Relaxed structures: Sr(001) on La2O3(0001) (A-type sesquioxide structure)

The metal film is strained to fit the substrate, and the learned potential PET-MAD placed it. DFT then relaxed the substrate's upper half and the film's two nearest planes, with the rest of the film rigid.

The interface (44 La, 66 O and 32 Sr atoms), relaxed in r2SCAN+rVV10:
142
Lattice="-1.9643 10.207 0 -13.7503 -3.4023 0 0 0 33.4473" pbc="T T F"
O -13.745 -1.13 5.5
O -9.816 -1.13 5.5
O -5.888 -1.13 5.5
O -11.78 2.272 5.5
O -7.852 2.272 5.5
O -3.923 2.272 5.5
O -13.745 5.675 5.5
O -9.816 5.675 5.5
O -5.888 5.675 5.5
O -1.959 5.675 5.5
O -3.923 9.077 5.5
La -11.769 -2.256 6.103
La -13.733 1.147 6.103
La -9.804 1.147 6.103
La -5.875 1.147 6.103
La -1.947 1.147 6.103
La -11.768 4.549 6.103
La -7.84 4.549 6.103
La -3.911 4.549 6.103
La -9.804 7.951 6.103
La -5.875 7.951 6.103
La -1.947 7.951 6.103
O -11.805 -0.015 7.606
O -7.876 -0.014 7.606
O -3.948 -0.014 7.606
O -13.769 3.388 7.606
O -9.841 3.388 7.606
O -5.912 3.388 7.606
O -1.983 3.388 7.606
O -11.805 6.79 7.606
O -7.876 6.79 7.606
O -3.948 6.79 7.606
O -1.983 10.192 7.606
La -13.746 -1.131 9.084
La -9.818 -1.131 9.084
La -5.889 -1.131 9.084
La -11.782 2.271 9.084
La -7.853 2.271 9.084
La -3.925 2.271 9.084
La -13.746 5.673 9.084
La -9.818 5.673 9.084
La -5.889 5.673 9.084
La -1.96 5.673 9.084
La -3.925 9.076 9.084
O -11.786 -2.268 9.743
O -13.75 1.134 9.743
O -9.822 1.134 9.743
O -5.893 1.134 9.743
O -1.964 1.134 9.743
O -11.786 4.536 9.743
O -7.857 4.536 9.743
O -3.929 4.536 9.743
O -9.822 7.939 9.743
O -5.893 7.939 9.743
O -1.964 7.939 9.743
O -3.929 2.222 11.431
O -9.786 -1.16 11.48
O -5.885 -1.102 11.481
O -13.753 5.716 11.479
O -13.745 -1.15 11.616
O -11.862 2.226 11.597
O -7.844 2.28 11.567
O -9.792 5.703 11.585
O -5.909 5.684 11.646
O -1.961 5.682 11.608
O -3.917 9.061 11.587
La -11.722 -2.253 12.207
La -13.809 1.099 12.209
La -9.825 1.112 12.162
La -2.009 1.135 12.203
La -5.866 1.152 12.179
La -3.935 4.447 12.208
La -7.876 4.521 12.241
La -11.797 4.555 12.161
La -9.78 7.978 12.194
La -5.928 7.979 12.212
La -1.905 7.973 12.219
O -9.995 3.295 13.543
O -2.313 3.164 13.647
O -11.447 -0.172 13.724
O -5.63 3.196 13.67
O -13.693 3.797 13.717
O -7.877 7.226 13.715
O -7.923 0.019 13.819
O -4.004 0.032 13.776
O -11.784 6.755 13.811
O -15.609 6.794 13.882
O -3.846 6.807 13.939
O -13.837 1.081 14.717
O -7.817 4.61 14.805
La -11.81 2.288 14.882
La -7.896 2.299 15.128
La -9.84 5.706 15.141
La -13.716 -1.206 15.165
La -3.971 2.217 15.21
La -5.829 5.714 15.189
La -1.983 5.682 15.243
La -5.895 -1.127 15.272
La -9.79 -0.957 15.339
La -13.586 5.688 15.311
La -3.792 9.025 15.314
O -9.916 1.402 15.948
O -11.605 4.369 15.942
O -1.909 1.101 16
O -6.064 1.167 16.044
O -3.941 4.529 16.026
O -5.846 7.938 16.02
O -11.733 -2.134 16.106
O -9.836 7.888 16.074
O -1.786 7.912 16.08
Sr -10.693 2.932 18.105
Sr -2 1.191 18.428
Sr -3.942 4.519 18.447
Sr -11.788 -1.726 18.529
Sr -6.397 1.184 18.487
Sr -15.241 4.474 18.535
Sr -9.838 7.466 18.504
Sr -5.817 7.907 18.452
Sr -13.779 1.243 20.94
Sr -7.828 4.46 20.964
Sr -9.457 0.111 21.488
Sr -12.157 5.599 21.489
Sr -0.341 0.461 21.835
Sr -4.216 2.333 21.799
Sr -3.656 6.72 21.824
Sr -7.539 8.626 21.826
Sr -11.794 -1.413 24.729
Sr -2.954 -0.563 24.729
Sr -6.883 1.138 24.729
Sr -10.812 2.839 24.729
Sr -1.972 3.69 24.729
Sr -14.74 4.541 24.729
Sr -5.901 5.391 24.729
Sr -9.829 7.092 24.729
Sr -9.338 -0.138 27.762
Sr -0.499 0.713 27.762
Sr -13.267 1.564 27.762
Sr -4.428 2.414 27.762
Sr -8.356 4.115 27.762
Sr -12.285 5.816 27.762
Sr -3.445 6.667 27.762
Sr -7.374 8.368 27.762

The strained film alone (32 Sr atoms), relaxed in r2SCAN+rVV10:
32
Lattice="-1.9643 10.207 0 -13.7503 -3.4023 0 0 0 33.4473" pbc="T T F"
Sr -1.993 1.185 18.252
Sr -5.826 7.954 18.303
Sr -3.944 4.541 18.352
Sr -6.619 1.073 18.539
Sr -10.805 2.852 18.531
Sr -15.008 4.599 18.548
Sr -11.72 -1.431 18.582
Sr -9.888 7.135 18.577
Sr -13.779 1.311 21.169
Sr -7.835 4.373 21.173
Sr -9.432 0.022 21.592
Sr -12.184 5.667 21.591
Sr -4.185 2.305 21.707
Sr -3.68 6.754 21.726
Sr -0.345 0.507 21.762
Sr -7.538 8.565 21.779
Sr -11.794 -1.413 24.729
Sr -2.954 -0.563 24.729
Sr -6.883 1.138 24.729
Sr -10.812 2.839 24.729
Sr -1.972 3.69 24.729
Sr -14.74 4.541 24.729
Sr -5.901 5.391 24.729
Sr -9.829 7.092 24.729
Sr -9.338 -0.138 27.762
Sr -0.499 0.713 27.762
Sr -13.267 1.564 27.762
Sr -4.428 2.414 27.762
Sr -8.356 4.115 27.762
Sr -12.285 5.816 27.762
Sr -3.445 6.667 27.762
Sr -7.374 8.368 27.762

The substrate's slab alone (44 La and 66 O atoms), relaxed in r2SCAN+rVV10:
110
Lattice="-1.9643 10.207 0 -13.7503 -3.4023 0 0 0 33.4473" pbc="T T F"
O -13.745 -1.13 5.5
O -9.816 -1.13 5.5
O -5.888 -1.13 5.5
O -11.78 2.272 5.5
O -7.852 2.272 5.5
O -3.923 2.272 5.5
O -13.745 5.675 5.5
O -9.816 5.675 5.5
O -5.888 5.675 5.5
O -1.959 5.675 5.5
O -3.923 9.077 5.5
La -11.769 -2.256 6.103
La -13.733 1.147 6.103
La -9.804 1.147 6.103
La -5.875 1.147 6.103
La -1.947 1.147 6.103
La -11.768 4.549 6.103
La -7.84 4.549 6.103
La -3.911 4.549 6.103
La -9.804 7.951 6.103
La -5.875 7.951 6.103
La -1.947 7.951 6.103
O -11.805 -0.015 7.606
O -7.876 -0.014 7.606
O -3.948 -0.014 7.606
O -13.769 3.388 7.606
O -9.841 3.388 7.606
O -5.912 3.388 7.606
O -1.983 3.388 7.606
O -11.805 6.79 7.606
O -7.876 6.79 7.606
O -3.948 6.79 7.606
O -1.983 10.192 7.606
La -13.746 -1.131 9.084
La -9.818 -1.131 9.084
La -5.889 -1.131 9.084
La -11.782 2.271 9.084
La -7.853 2.271 9.084
La -3.925 2.271 9.084
La -13.746 5.673 9.084
La -9.818 5.673 9.084
La -5.889 5.673 9.084
La -1.96 5.673 9.084
La -3.925 9.076 9.084
O -11.786 -2.268 9.743
O -13.75 1.134 9.743
O -9.822 1.134 9.743
O -5.893 1.134 9.743
O -1.964 1.134 9.743
O -11.786 4.536 9.743
O -7.857 4.536 9.743
O -3.929 4.536 9.743
O -9.822 7.939 9.743
O -5.893 7.939 9.743
O -1.964 7.939 9.743
O -13.75 -1.134 11.527
O -9.822 -1.134 11.527
O -5.893 -1.134 11.527
O -11.786 2.268 11.527
O -7.857 2.268 11.527
O -3.929 2.268 11.527
O -13.75 5.671 11.527
O -9.822 5.671 11.527
O -5.893 5.671 11.527
O -1.964 5.671 11.527
O -3.929 9.073 11.527
La -11.785 -2.27 12.184
La -13.749 1.132 12.184
La -9.821 1.132 12.184
La -5.892 1.132 12.184
La -1.964 1.132 12.184
La -11.785 4.534 12.184
La -7.856 4.534 12.184
La -3.928 4.534 12.184
La -9.821 7.937 12.184
La -5.892 7.937 12.184
La -1.964 7.937 12.184
O -11.791 0.007 13.666
O -7.862 0.007 13.666
O -3.934 0.007 13.666
O -0.005 0.007 13.666
O -13.755 3.41 13.666
O -9.827 3.409 13.666
O -5.898 3.41 13.666
O -1.969 3.409 13.666
O -11.791 6.812 13.666
O -7.862 6.812 13.666
O -3.934 6.812 13.666
La -13.752 -1.146 15.169
La -9.823 -1.146 15.169
La -5.895 -1.146 15.169
La -11.788 2.256 15.169
La -7.859 2.256 15.169
La -3.93 2.256 15.169
La -13.752 5.658 15.169
La -9.823 5.658 15.169
La -5.895 5.658 15.169
La -1.966 5.658 15.169
La -3.93 9.061 15.169
O -11.789 -2.274 15.774
O -13.754 1.128 15.774
O -9.825 1.128 15.774
O -5.896 1.128 15.774
O -1.968 1.128 15.774
O -11.789 4.53 15.774
O -7.861 4.53 15.774
O -3.932 4.53 15.774
O -9.825 7.933 15.774
O -5.896 7.933 15.774
O -1.968 7.933 15.774

The strained film alone (32 Sr atoms), relaxed in r2SCAN+rVV10:
32
Lattice="-1.9643 10.207 0 -13.7503 -3.4023 0 0 0 33.4473" pbc="T T F"
Sr -11.605 -1.766 17.977
Sr -6.694 0.785 17.977
Sr -10.622 2.486 17.977
Sr -1.783 3.337 17.977
Sr -14.551 4.188 17.977
Sr -5.712 5.038 17.977
Sr -9.64 6.739 17.977
Sr -4.729 9.291 17.977
Sr -9.15 -0.485 20.997
Sr -0.31 0.365 20.997
Sr -13.078 1.216 20.997
Sr -4.239 2.067 20.997
Sr -8.167 3.768 20.997
Sr -12.096 5.469 20.997
Sr -3.257 6.319 20.997
Sr -7.185 8.021 20.997
Sr -11.603 -1.765 24.074
Sr -6.692 0.787 24.074
Sr -10.62 2.488 24.074
Sr -1.781 3.339 24.074
Sr -14.549 4.19 24.074
Sr -5.71 5.04 24.074
Sr -9.638 6.741 24.074
Sr -4.728 9.293 24.074
Sr -9.147 -0.489 27.107
Sr -0.308 0.362 27.107
Sr -13.076 1.213 27.107
Sr -4.236 2.063 27.107
Sr -8.165 3.764 27.107
Sr -12.094 5.465 27.107
Sr -3.254 6.316 27.107
Sr -7.183 8.017 27.107
